Relaxed structures from a DFT study of an O vacancy holding one H in amorphous In-Ga oxide (In:Ga = 1:1)

They can include metastable forms and reference structures, such as a clean host or a free molecule. Learned potentials proposed many of the starting structures, and made any amorphous part.

A periodic cell (Ga36HIn36O107, net moment 1 μB), relaxed in HSE06:
180
Lattice="13.2129 0 0 0 13.2129 0 0 0 13.2129" pbc="T T T"
O 1.988 11.02 0.108
Ga 13.058 5.042 0.2
In 8.189 8.355 0.18
O 5.813 0.188 0.272
O 9.017 12.065 0.333
Ga 12.698 0.027 0.578
In 4.69 2.062 0.594
O 2.81 0.872 0.72
O 6.331 3.523 0.688
Ga 2.778 6.354 0.686
O 10.181 7.5 0.745
O 11.233 1.183 0.883
In 0.019 10.173 0.904
In 3.218 9.58 1.107
In 10.047 5.453 1.193
O 6.864 7.076 1.231
O 1.243 5.676 1.41
Ga 2.392 12.44 1.511
O 3.474 3.508 1.613
O 11.923 4.663 1.711
O 4.385 6.074 1.779
Ga 6.728 0.189 1.861
O 8.27 1.322 1.914
O 8.911 9.56 1.861
O 0.536 12.183 1.901
Ga 8.951 11.396 2.027
O 0.223 1.383 2.118
O 3.792 11.461 2.131
In 11.91 2.705 2.207
Ga 10.376 8.529 2.31
O 1.376 9.27 2.269
In 2.047 2.292 2.427
O 8.509 4.934 2.422
O 4.682 8.956 2.414
In 7.321 3.23 2.54
Ga 5.581 7.432 2.505
O 5.589 1.431 2.65
O 11.81 9.609 2.571
O 7.31 11.969 2.825
Ga 4.147 4.461 3.067
O 10.206 12.293 3.093
Ga 0.999 5.303 3.211
O 2.493 0.415 3.44
O 10.108 7.103 3.412
O 0.585 3.552 3.615
O 5.855 4.26 3.722
In 4.754 10.62 3.696
In 0.423 0.109 3.803
In 9.308 0.877 3.817
O 10.688 2.41 3.78
O 2.736 5.389 3.944
O 13.2 6.615 3.912
In 8.252 6.257 3.958
O 6.404 7.12 4.111
In 0.667 8.61 4.085
O 3.461 2.868 4.183
In 4.388 0.984 4.32
In 11.238 10.755 4.254
O 8.203 2.825 4.458
O 6.418 9.838 4.587
O 2.786 7.994 4.729
O 9.341 10.367 4.816
In 11.412 6.384 4.956
O 12.788 11.882 4.962
In 7.447 11.564 5.09
O 11.938 8.669 5.224
O 5.296 12.548 5.158
Ga 10.062 3.392 5.29
O 9.485 5.221 5.258
O 13.135 1.349 5.421
O 3.713 10.563 5.436
O 8.396 0.088 5.475
Ga 0.143 3.172 5.52
In 6.65 3.613 5.63
O 11.857 4.314 5.632
Ga 2.777 6.348 5.576
Ga 6.506 8.316 5.59
O 1.053 9.865 5.832
Ga 3.509 3.543 5.913
O 8.336 7.883 5.955
Ga 2.755 9.209 6.098
O 4.947 2.397 6.29
O 1.756 3.692 6.387
O 4.096 5.258 6.419
Ga 9.063 9.537 6.408
Ga 0.732 11.545 6.444
O 10.185 1.905 6.466
O 6.921 5.429 6.577
O 1.378 6.699 6.645
Ga 4.262 11.822 6.697
O 2.354 12.442 6.809
O 7.651 10.537 6.95
O 5.462 7.864 6.988
O 7.408 2.302 7.135
O 11.091 6.75 7.055
Ga 11.882 8.472 7.082
Ga 8.794 0.752 7.224
In 11.93 0.903 7.229
In 8.853 6.251 7.226
O 10.524 9.697 7.511
O 12.755 2.847 7.634
Ga 5.431 6.072 7.686
Ga 5.902 1.322 7.824
O 2.872 8.797 7.841
O 12.978 12.338 7.761
O 4.463 0.177 7.86
O 9.631 4.438 7.868
O 10.225 12.806 7.862
H 2.557 2.058 7.982
In 11.66 4.671 7.965
O 4.913 10.675 7.985
Ga 2.666 0.44 8.193
Ga 1.474 7.585 8.218
O 7.233 13.161 8.193
O 13.164 8.707 8.305
In 1.315 3.549 8.457
Ga 4.642 8.81 8.601
O 0.33 5.387 8.687
Ga 10.316 11.164 8.707
In 8.04 3.468 8.77
In 6.799 11.098 8.822
O 6.41 4.958 9.077
O 4.342 6.836 9.057
O 8.336 7.026 9.093
O 9.03 1.656 9.181
O 6.131 2.147 9.545
O 8.795 10.635 9.587
O 12.157 1.015 9.652
O 6.304 9.144 9.66
O 1.824 0.229 9.769
In 0.003 12.383 9.892
O 1.435 7.4 10.077
O 11.554 11.013 10.11
Ga 10.438 1.152 10.203
In 4.951 3.747 10.27
O 11.812 4.371 10.281
In 7.53 0.604 10.366
Ga 7.587 5.867 10.407
Ga 13.063 5.948 10.406
In 8.37 8.725 10.377
In 13.046 9.076 10.44
O 3.853 9.215 10.438
O 1.064 10.699 10.445
O 1.487 3.064 10.481
O 11.83 7.343 10.53
O 8.703 4.317 10.608
O 6.477 12.139 10.758
In 3.334 7.192 10.984
O 9.618 13.062 11.192
In 12.833 2.424 11.295
In 2.861 10.785 11.371
Ga 10.367 4.264 11.499
Ga 5.583 9.137 11.479
O 3.781 12.638 11.479
O 10.759 2.363 11.615
O 6.37 4.663 11.623
In 2.419 0.923 11.715
O 8.197 6.944 11.759
O 0.855 5.542 11.891
O 5.253 7.351 11.876
O 9.944 9.112 11.863
O 3.679 2.658 11.951
Ga 2.13 4.018 12.019
In 10.281 11.176 11.971
O 7.827 1.757 12.095
O 7.276 9.588 12.091
O 0.353 0.573 12.161
Ga 5.391 12.11 12.228
Ga 11.198 7.711 12.285
Ga 7.638 3.532 12.434
O 3.421 5.354 12.405
O 11.365 5.658 12.596
O 12.688 8.799 12.605
O 4.727 10.41 12.643
O 0.631 3.318 13.061
O 9.278 4.018 13.112
O 2.771 7.958 13.089
In 9.417 0.907 13.181
In 5.682 5.826 13.192
O 11.956 11.627 13.179

A periodic cell (Ga36HIn36O107, charge -1), relaxed in r2SCAN:
180
Lattice="13.2129 0 0 0 13.2129 0 0 0 13.2129" pbc="T T T"
O 2.731 7.89 0.091
O 1.951 11.012 0.108
O 5.768 0.202 0.171
Ga 13.147 5.235 0.233
In 8.066 8.397 0.172
O 12.857 3.442 0.255
O 8.916 12.108 0.252
In 4.667 2.123 0.476
Ga 12.649 0.067 0.563
O 2.77 0.941 0.607
O 6.312 3.643 0.569
O 9.955 7.594 0.795
O 11.159 1.185 0.855
Ga 2.83 6.318 1.019
In 13.157 10.229 0.965
In 9.995 5.528 1.242
O 6.68 7.211 1.194
In 3.143 9.614 1.174
Ga 2.377 12.515 1.477
O 1.176 5.719 1.557
Ga 6.737 0.232 1.721
O 8.271 1.373 1.733
O 3.512 3.486 1.666
O 8.716 9.627 1.884
Ga 8.936 11.433 1.94
O 0.506 12.195 1.872
O 4.44 6.04 1.973
O 0.184 1.406 2.052
In 11.897 2.853 2.086
O 3.788 11.493 2.108
O 1.314 9.297 2.342
In 2.029 2.3 2.404
In 7.362 3.258 2.386
O 8.32 5.092 2.367
Ga 10.157 8.582 2.384
O 5.604 1.463 2.542
O 11.502 4.88 2.52
O 11.662 9.604 2.488
Ga 5.54 7.455 2.625
O 4.466 8.89 2.585
O 7.371 12.122 2.81
O 10.238 12.236 2.999
Ga 4.178 4.395 3.167
O 2.476 0.378 3.323
Ga 1.03 5.27 3.353
O 0.62 3.506 3.602
O 9.89 7.227 3.558
In 9.307 0.802 3.651
O 5.935 4.199 3.679
In 4.742 10.641 3.708
In 0.338 0.185 3.75
O 10.886 2.143 3.772
O 2.796 5.413 3.92
In 8.099 6.174 4.136
In 0.647 8.595 4.144
In 4.396 0.923 4.184
O 3.462 2.801 4.238
O 0.078 6.551 4.207
In 11.252 10.754 4.228
O 8.318 2.679 4.261
O 6.282 7.166 4.274
O 6.515 9.832 4.396
In 11.331 5.999 4.526
O 9.352 10.405 4.887
O 12.785 11.928 4.927
In 7.485 11.553 5.024
O 2.451 7.688 5.123
O 5.241 12.442 5.057
Ga 10.205 3.203 5.174
O 9.542 4.998 5.164
O 11.991 8.904 5.155
O 8.514 0.034 5.455
O 0.18 1.339 5.496
In 6.752 3.416 5.454
Ga 0.32 3.171 5.585
O 11.926 4.166 5.595
O 4.029 10.219 5.6
Ga 6.494 8.518 5.707
Ga 2.762 5.966 5.763
O 1.184 9.925 5.791
O 8.308 7.829 5.991
O 5.124 2.163 6.12
Ga 3.542 3.228 6.072
O 1.868 4.125 6.141
Ga 2.765 9.1 6.206
O 4.387 4.982 6.251
O 7.218 5.305 6.304
Ga 9.059 9.477 6.413
Ga 0.739 11.575 6.375
O 10.333 1.891 6.538
Ga 4.26 11.789 6.66
O 2.42 12.367 6.651
O 11.176 6.692 6.779
Ga 11.889 8.418 6.931
O 7.429 10.254 6.852
H 2.567 1.867 6.957
O 7.548 2.262 7.008
O 5.436 7.769 7.093
Ga 8.906 0.726 7.193
Ga 5.712 5.919 7.215
In 9.074 6.247 7.197
In 12.156 1.04 7.3
O 10.522 9.608 7.521
O 13.143 2.98 7.61
O 2.358 6.236 7.558
Ga 5.963 1.26 7.679
O 13.029 12.35 7.735
O 4.48 0.168 7.795
In 11.823 4.632 7.785
Ga 2.665 0.551 7.905
O 9.786 4.482 8.005
O 2.871 8.812 7.99
O 10.269 12.815 8.015
O 4.888 10.794 8.086
O 7.27 13.101 8.069
O 13.166 8.604 8.198
Ga 1.476 7.561 8.44
In 1.892 4.278 8.486
In 8.064 3.477 8.624
Ga 4.612 9.046 8.633
Ga 10.37 11.11 8.697
O 6.27 5.109 8.84
O 0.175 5.579 8.805
In 6.845 11.098 8.799
O 8.329 6.998 9.029
O 9.005 1.652 9.098
O 6.191 2.225 9.334
O 1.861 0.432 9.512
O 8.792 10.551 9.476
O 12.178 1.082 9.569
O 6.247 9.1 9.62
In 4.833 3.789 9.949
In 0.083 12.5 9.88
Ga 10.428 0.972 10.002
O 11.588 11.001 10.104
O 3.186 5.226 10.195
In 7.479 0.664 10.293
Ga 7.45 5.9 10.326
O 1.293 7.591 10.285
O 1.071 10.752 10.339
In 8.391 8.676 10.36
O 3.791 9.108 10.444
In 12.93 9.171 10.423
O 8.548 4.287 10.511
O 11.794 4.402 10.607
Ga 12.924 5.995 10.56
O 11.714 7.401 10.628
O 6.433 12.174 10.671
O 1.42 2.93 10.946
O 9.531 12.99 11.067
In 3.101 7.165 11.298
Ga 10.186 4.079 11.385
O 6.247 4.724 11.428
In 2.81 10.78 11.371
O 3.683 12.67 11.414
In 2.404 1.088 11.533
O 10.575 2.219 11.483
In 12.695 2.5 11.522
Ga 5.531 9.092 11.458
Ga 2.482 4.253 11.673
O 8.084 6.951 11.705
O 3.906 2.726 11.763
O 5.169 7.302 11.783
O 0.947 5.5 11.912
O 9.899 9.149 11.88
O 7.738 1.814 12.022
O 7.222 9.613 12.006
In 10.248 11.196 11.971
O 0.292 0.551 12.099
Ga 5.317 12.142 12.128
Ga 7.538 3.609 12.27
Ga 11.189 7.817 12.435
O 12.675 8.924 12.613
O 4.677 10.423 12.576
O 3.487 5.329 12.819
In 9.399 0.951 13.039
O 9.233 4.148 13.004
O 11.566 6.008 12.996
In 5.621 5.797 13.188
O 11.882 11.667 13.19

A periodic cell (Ga36HIn36O107, charge -1), relaxed in HSE06:
180
Lattice="13.2129 0 0 0 13.2129 0 0 0 13.2129" pbc="T T T"
O 5.764 0.227 0.15
O 2.73 7.879 0.123
O 1.958 10.985 0.121
In 8.041 8.382 0.156
O 12.884 3.486 0.333
Ga 13.181 5.272 0.255
O 8.932 12.09 0.254
In 4.652 2.13 0.468
Ga 12.648 0.089 0.569
O 2.775 0.939 0.604
O 6.312 3.624 0.57
O 9.909 7.592 0.78
O 11.157 1.213 0.859
Ga 2.849 6.304 1.039
In 13.132 10.25 0.973
O 6.668 7.186 1.165
In 3.083 9.589 1.235
In 10.001 5.536 1.256
Ga 2.383 12.513 1.458
O 1.199 5.728 1.59
Ga 6.704 0.226 1.719
O 8.245 1.355 1.748
O 3.508 3.465 1.688
O 8.675 9.609 1.877
Ga 8.886 11.415 1.937
O 0.516 12.204 1.851
O 4.442 6.03 1.998
O 0.176 1.4 2.068
In 11.911 2.858 2.126
O 3.755 11.466 2.121
In 2.019 2.291 2.4
In 7.344 3.256 2.392
O 8.324 5.073 2.366
Ga 10.123 8.578 2.368
O 1.261 9.298 2.365
O 5.579 1.453 2.533
O 11.605 9.627 2.46
O 11.46 4.861 2.557
Ga 5.547 7.445 2.605
O 4.494 8.897 2.571
O 7.293 12.072 2.772
O 10.167 12.228 3.012
Ga 4.177 4.378 3.181
O 2.481 0.389 3.311
Ga 1.041 5.257 3.376
O 9.899 7.215 3.542
In 9.289 0.812 3.647
O 0.631 3.495 3.605
In 0.366 0.166 3.739
O 5.928 4.172 3.695
In 4.773 10.652 3.689
O 10.854 2.143 3.762
O 2.8 5.393 3.944
In 8.126 6.153 4.122
In 4.389 0.931 4.177
O 0.079 6.543 4.208
O 6.332 7.162 4.233
In 0.648 8.581 4.172
In 11.242 10.752 4.208
O 8.303 2.692 4.254
O 3.469 2.791 4.262
O 6.505 9.83 4.431
In 11.335 5.988 4.518
O 9.36 10.389 4.881
O 12.827 11.87 4.86
In 7.504 11.532 5.018
O 5.225 12.461 5.037
O 2.469 7.685 5.109
Ga 10.202 3.201 5.166
O 9.546 4.999 5.174
O 11.996 8.91 5.151
O 8.448 0.052 5.413
O 0.141 1.304 5.462
In 6.764 3.413 5.468
Ga 0.316 3.13 5.607
O 11.929 4.158 5.566
O 3.995 10.262 5.553
Ga 6.514 8.472 5.681
Ga 2.753 5.966 5.772
O 1.182 9.886 5.824
O 8.319 7.827 5.998
Ga 3.547 3.244 6.085
O 5.132 2.205 6.159
O 1.86 4.11 6.155
Ga 2.794 9.101 6.177
O 4.37 5.009 6.282
O 7.223 5.297 6.308
Ga 0.751 11.56 6.34
Ga 9.063 9.476 6.414
O 10.299 1.875 6.51
Ga 4.256 11.809 6.635
O 2.415 12.367 6.651
O 11.19 6.682 6.764
H 2.53 1.864 6.944
Ga 11.889 8.412 6.924
O 7.474 10.302 6.856
O 7.559 2.266 7.022
O 5.457 7.766 7.069
Ga 8.893 0.691 7.162
Ga 5.727 5.922 7.22
In 9.092 6.242 7.197
In 12.101 0.999 7.271
O 2.287 6.263 7.542
O 10.517 9.575 7.524
O 13.073 2.912 7.556
Ga 5.961 1.277 7.697
In 11.855 4.612 7.735
O 13.02 12.326 7.68
O 4.474 0.186 7.778
Ga 2.659 0.561 7.899
O 10.249 12.734 7.862
O 9.823 4.491 8.014
O 2.907 8.816 7.962
O 4.915 10.809 8.043
O 7.269 13.12 8.072
O 13.153 8.589 8.208
Ga 1.501 7.623 8.442
In 1.984 4.32 8.507
In 8.131 3.441 8.621
Ga 4.614 9.092 8.644
Ga 10.358 11.099 8.673
O 6.268 5.125 8.849
O 0.175 5.468 8.847
In 6.858 11.117 8.784
O 8.348 7.003 9.014
O 9.047 1.615 9.106
O 6.216 2.24 9.345
O 1.849 0.428 9.503
O 12.154 1.004 9.524
O 8.787 10.546 9.47
O 6.236 9.127 9.618
In 0.088 12.468 9.792
In 4.835 3.797 9.926
Ga 10.456 1.005 10.077
O 11.585 10.991 10.072
O 3.223 5.284 10.241
In 7.503 0.677 10.292
Ga 7.466 5.889 10.296
O 1.302 7.599 10.276
In 8.386 8.682 10.354
O 3.774 9.129 10.44
In 12.924 9.171 10.43
O 1.061 10.754 10.362
O 8.56 4.28 10.49
Ga 12.947 5.981 10.571
O 6.431 12.214 10.648
O 11.749 7.391 10.66
O 11.817 4.416 10.751
O 1.423 2.942 11.023
O 9.556 12.989 11.088
In 3.092 7.196 11.32
Ga 10.173 4.074 11.395
O 6.266 4.722 11.431
In 2.804 10.791 11.392
O 3.653 12.686 11.412
In 2.385 1.099 11.523
O 10.609 2.231 11.515
Ga 5.527 9.116 11.455
In 12.714 2.55 11.639
Ga 2.515 4.267 11.679
O 8.054 6.967 11.666
O 3.919 2.73 11.752
O 5.139 7.338 11.808
O 0.977 5.522 11.934
O 9.911 9.154 11.86
O 7.796 1.823 12.016
O 7.226 9.604 11.998
In 10.272 11.19 11.968
O 0.29 0.611 12.144
Ga 5.305 12.179 12.094
Ga 7.536 3.607 12.284
Ga 11.198 7.833 12.448
O 4.69 10.465 12.532
O 12.661 8.967 12.613
O 3.511 5.311 12.855
O 9.222 4.197 12.994
In 9.399 0.919 13.071
O 11.612 6.079 13.1
In 5.614 5.803 13.157
O 11.879 11.691 13.194

A periodic cell (Ga36HIn36O107, charge +1), relaxed in r2SCAN:
180
Lattice="13.2129 0 0 0 13.2129 0 0 0 13.2129" pbc="T T T"
O 2.77 7.987 0.028
O 11.849 11.673 0.035
In 8.13 8.479 0.138
O 1.969 11.069 0.083
O 5.762 0.21 0.205
Ga 0.023 5.201 0.262
O 8.901 12.108 0.253
O 0.058 3.367 0.42
O 2.727 1.004 0.518
In 4.686 2.122 0.512
Ga 12.592 0.068 0.616
O 6.291 3.669 0.594
O 11.118 1.28 0.757
O 9.987 7.611 0.779
Ga 2.847 6.404 0.896
In 13.197 10.253 0.973
O 6.694 7.314 1.133
In 3.183 9.7 1.149
In 9.981 5.559 1.254
Ga 2.371 12.573 1.457
O 1.282 5.747 1.553
O 8.249 1.391 1.738
Ga 6.721 0.239 1.764
O 3.522 3.428 1.788
In 1.729 2.428 1.884
O 4.46 6.146 1.871
O 8.758 9.646 1.884
Ga 8.969 11.454 1.946
O 0.548 12.197 1.891
O 13.21 1.331 2.102
In 11.787 2.837 2.076
O 3.785 11.583 2.112
O 1.367 9.304 2.337
In 7.361 3.274 2.398
O 8.27 5.138 2.356
Ga 10.208 8.608 2.375
O 11.456 4.829 2.513
O 11.711 9.623 2.495
O 5.578 1.481 2.564
Ga 5.604 7.576 2.586
O 4.478 8.96 2.572
O 7.414 12.152 2.841
Ga 4.256 4.615 2.998
O 10.277 12.274 2.978
O 2.463 0.622 3.175
Ga 1.134 5.289 3.348
O 0.689 3.519 3.514
O 9.941 7.215 3.506
In 9.286 0.796 3.659
O 5.856 4.136 3.681
In 4.717 10.706 3.719
In 0.447 0.231 3.788
O 10.871 2.124 3.804
O 2.891 5.347 3.967
In 8.146 6.223 4.136
O 0.112 6.554 4.137
In 0.669 8.618 4.136
In 4.311 1.005 4.171
O 6.305 7.183 4.228
In 11.299 10.805 4.219
O 8.319 2.711 4.262
O 6.479 9.858 4.409
In 11.37 5.998 4.488
H 3.234 2.542 4.683
O 9.383 10.435 4.854
O 12.852 11.961 4.914
In 7.491 11.564 5.026
O 5.188 12.493 5.012
O 12.018 8.919 5.137
Ga 10.197 3.207 5.173
O 9.569 5.016 5.165
O 2.427 7.641 5.176
O 8.531 0.043 5.479
O 0.244 1.381 5.536
Ga 0.36 3.199 5.456
In 6.77 3.451 5.456
O 11.961 4.162 5.544
O 3.918 10.299 5.573
Ga 6.516 8.528 5.698
Ga 2.768 5.918 5.825
O 8.341 7.843 5.942
O 1.175 9.946 5.862
O 5.186 2.135 6.013
O 1.863 4.126 6.077
Ga 3.575 3.196 6.229
Ga 2.757 9.093 6.213
O 7.227 5.331 6.308
O 4.391 4.941 6.366
Ga 9.095 9.498 6.375
Ga 0.791 11.642 6.38
O 10.362 1.924 6.572
Ga 4.224 11.855 6.628
O 2.415 12.596 6.644
O 11.206 6.708 6.737
O 7.457 10.251 6.83
Ga 11.928 8.444 6.913
O 7.574 2.301 7.012
O 5.46 7.768 7.073
Ga 8.932 0.746 7.207
In 9.091 6.282 7.18
In 12.203 1.089 7.314
Ga 5.735 5.926 7.25
O 10.55 9.623 7.497
Ga 5.998 1.274 7.621
O 13.141 3.039 7.65
O 2.276 6.112 7.607
In 11.813 4.696 7.678
O 13 12.358 7.715
O 4.537 0.171 7.786
O 3.027 2.525 7.899
O 9.806 4.534 8.021
O 2.904 8.71 7.977
O 4.884 10.802 8.016
Ga 2.777 0.652 8.062
O 10.276 12.849 8.096
O 7.291 13.123 8.06
O 13.169 8.554 8.228
In 1.669 4.14 8.448
Ga 1.476 7.507 8.435
In 8.106 3.497 8.618
Ga 4.622 9.07 8.603
Ga 10.376 11.104 8.694
In 6.839 11.116 8.764
O 6.28 5.1 8.874
O 0.092 5.551 8.862
O 8.34 7.018 9.011
O 9.002 1.671 9.109
O 6.161 2.235 9.305
O 8.788 10.554 9.441
O 1.857 0.34 9.571
O 12.205 1.067 9.589
O 6.253 9.13 9.581
In 0.064 12.444 9.836
Ga 10.432 0.905 9.95
O 3.192 4.84 9.953
In 4.969 3.748 10.087
O 11.587 10.979 10.108
In 7.479 0.666 10.269
Ga 7.497 5.916 10.313
O 1.341 7.536 10.281
In 8.396 8.698 10.338
O 1.076 10.718 10.322
In 12.944 9.143 10.431
O 3.803 9.179 10.416
O 8.561 4.298 10.509
Ga 12.899 5.948 10.619
O 11.734 7.377 10.686
O 6.431 12.184 10.657
O 1.397 2.904 10.848
O 11.844 4.361 10.831
O 9.51 12.973 11.057
In 3.121 7.251 11.264
In 2.819 10.836 11.348
O 10.561 2.175 11.449
Ga 10.165 4.008 11.387
Ga 5.543 9.142 11.414
O 3.722 12.704 11.42
In 2.381 1.071 11.522
In 12.693 2.439 11.542
O 6.296 4.743 11.464
Ga 2.479 4.223 11.595
O 8.055 6.972 11.707
O 5.178 7.319 11.653
O 3.909 2.734 11.785
O 0.999 5.474 11.906
O 9.911 9.149 11.883
O 7.694 1.829 12.005
O 7.232 9.646 11.966
In 10.252 11.198 11.978
Ga 5.345 12.156 12.136
O 0.285 0.566 12.179
Ga 7.546 3.613 12.332
Ga 11.237 7.82 12.48
O 12.705 8.949 12.618
O 4.693 10.439 12.579
O 3.51 5.403 12.674
In 9.347 0.94 13.006
O 9.245 4.138 13.027
In 5.683 5.906 13.126
O 11.667 6.01 13.112

A periodic cell (Ga36HIn36O107, charge +1), relaxed in HSE06:
180
Lattice="13.2129 0 0 0 13.2129 0 0 0 13.2129" pbc="T T T"
O 11.838 11.685 0.041
O 2.771 7.991 0.08
In 8.13 8.476 0.122
O 1.974 11.052 0.114
O 5.76 0.229 0.203
Ga 0.042 5.205 0.266
O 8.91 12.094 0.26
O 2.726 1.004 0.53
In 4.67 2.122 0.51
O 0.051 3.379 0.458
Ga 12.586 0.075 0.625
O 6.287 3.63 0.602
O 11.11 1.294 0.769
O 9.958 7.597 0.78
Ga 2.862 6.375 0.882
In 13.171 10.269 0.99
O 6.691 7.297 1.084
In 9.99 5.548 1.237
In 3.132 9.69 1.226
Ga 2.368 12.575 1.467
O 1.306 5.733 1.554
Ga 6.696 0.229 1.777
O 8.232 1.363 1.764
O 3.507 3.426 1.782
O 4.471 6.127 1.849
In 1.723 2.417 1.89
O 8.725 9.627 1.876
O 0.541 12.208 1.88
Ga 8.925 11.438 1.952
O 13.202 1.333 2.12
In 11.79 2.835 2.096
O 3.755 11.564 2.145
O 8.283 5.103 2.335
In 7.348 3.257 2.402
Ga 10.175 8.601 2.374
O 1.323 9.318 2.373
O 11.416 4.807 2.527
Ga 5.608 7.559 2.532
O 11.659 9.637 2.473
O 5.555 1.47 2.566
O 4.528 8.976 2.563
O 7.342 12.095 2.826
Ga 4.264 4.6 2.987
O 10.219 12.264 2.993
O 2.451 0.62 3.174
Ga 1.158 5.284 3.349
O 0.701 3.521 3.513
O 9.944 7.207 3.511
In 9.287 0.807 3.659
O 5.853 4.116 3.686
In 4.759 10.721 3.719
In 0.452 0.227 3.786
O 10.859 2.124 3.807
O 2.913 5.35 3.963
In 8.179 6.174 4.1
O 0.121 6.544 4.127
O 6.358 7.154 4.149
In 4.297 1.012 4.163
In 0.68 8.604 4.172
In 11.298 10.799 4.199
O 8.317 2.72 4.259
In 11.381 5.987 4.467
O 6.463 9.858 4.509
H 3.266 2.53 4.666
O 9.395 10.394 4.818
O 12.891 11.914 4.863
In 7.535 11.554 5.036
O 5.171 12.517 4.996
O 12.033 8.924 5.135
Ga 10.204 3.203 5.177
O 9.582 5.014 5.165
O 2.457 7.646 5.162
O 8.53 0.056 5.463
O 0.213 1.375 5.518
Ga 0.364 3.189 5.455
In 6.785 3.442 5.46
O 11.966 4.165 5.527
O 3.853 10.355 5.524
Ga 6.509 8.407 5.623
Ga 2.765 5.918 5.82
O 1.164 9.903 5.926
O 5.199 2.172 6.047
O 1.886 4.103 6.044
O 8.331 7.863 5.961
Ga 3.589 3.198 6.249
Ga 2.784 9.096 6.198
O 7.229 5.325 6.295
O 4.366 4.959 6.413
Ga 9.097 9.514 6.373
Ga 0.798 11.626 6.358
O 10.363 1.919 6.577
Ga 4.222 11.877 6.602
O 11.209 6.713 6.724
O 2.405 12.589 6.657
Ga 11.931 8.45 6.911
O 7.594 10.429 6.877
O 7.587 2.307 7.021
O 5.484 7.742 7.03
Ga 8.931 0.732 7.206
In 9.096 6.292 7.167
In 12.203 1.099 7.308
Ga 5.75 5.914 7.259
O 10.554 9.621 7.49
Ga 5.997 1.29 7.639
O 13.137 3.049 7.607
In 11.819 4.715 7.641
O 2.14 6.112 7.555
O 12.989 12.361 7.666
O 4.531 0.186 7.769
O 2.983 2.507 7.879
O 9.821 4.551 8.002
O 2.954 8.671 7.952
O 4.923 10.815 7.96
Ga 2.772 0.644 8.067
O 10.253 12.826 8.1
O 7.292 13.158 8.082
O 13.155 8.54 8.247
In 1.654 4.141 8.415
Ga 1.488 7.542 8.435
In 8.152 3.483 8.607
Ga 4.613 9.135 8.628
Ga 10.358 11.086 8.698
In 6.864 11.145 8.763
O 6.299 5.105 8.882
O 0.052 5.477 8.911
O 8.368 7.027 9.001
O 9.025 1.666 9.122
O 6.17 2.245 9.316
O 8.793 10.545 9.484
O 1.852 0.328 9.577
O 12.21 1.029 9.56
O 6.24 9.166 9.578
In 0.069 12.416 9.763
O 3.19 4.763 9.893
Ga 10.449 0.876 9.952
In 4.987 3.746 10.098
O 11.594 10.967 10.092
In 7.497 0.685 10.27
Ga 7.53 5.903 10.281
O 1.363 7.55 10.273
In 8.388 8.696 10.34
In 12.944 9.146 10.444
O 3.783 9.246 10.417
O 1.071 10.723 10.351
O 8.574 4.293 10.481
Ga 12.878 5.922 10.644
O 6.427 12.224 10.645
O 11.76 7.378 10.722
O 1.381 2.892 10.91
O 11.84 4.361 10.962
O 9.527 12.96 11.071
In 3.099 7.347 11.305
O 10.584 2.147 11.445
Ga 10.144 3.959 11.386
Ga 5.543 9.19 11.413
In 2.806 10.873 11.387
O 3.703 12.732 11.434
In 2.357 1.081 11.532
O 6.315 4.734 11.472
In 12.691 2.448 11.618
Ga 2.487 4.233 11.559
O 5.141 7.375 11.642
O 8.013 6.983 11.675
O 3.911 2.746 11.789
O 1.008 5.478 11.907
O 9.915 9.144 11.893
O 7.74 1.83 12.006
O 7.24 9.642 11.961
In 10.261 11.187 11.98
Ga 5.34 12.192 12.121
O 0.286 0.598 12.227
Ga 7.535 3.599 12.364
Ga 11.252 7.834 12.505
O 3.519 5.437 12.622
O 12.702 8.981 12.626
O 4.704 10.481 12.56
In 9.354 0.907 13.018
O 9.235 4.149 13.013
In 5.678 5.944 13.059
O 11.707 6.065 13.186
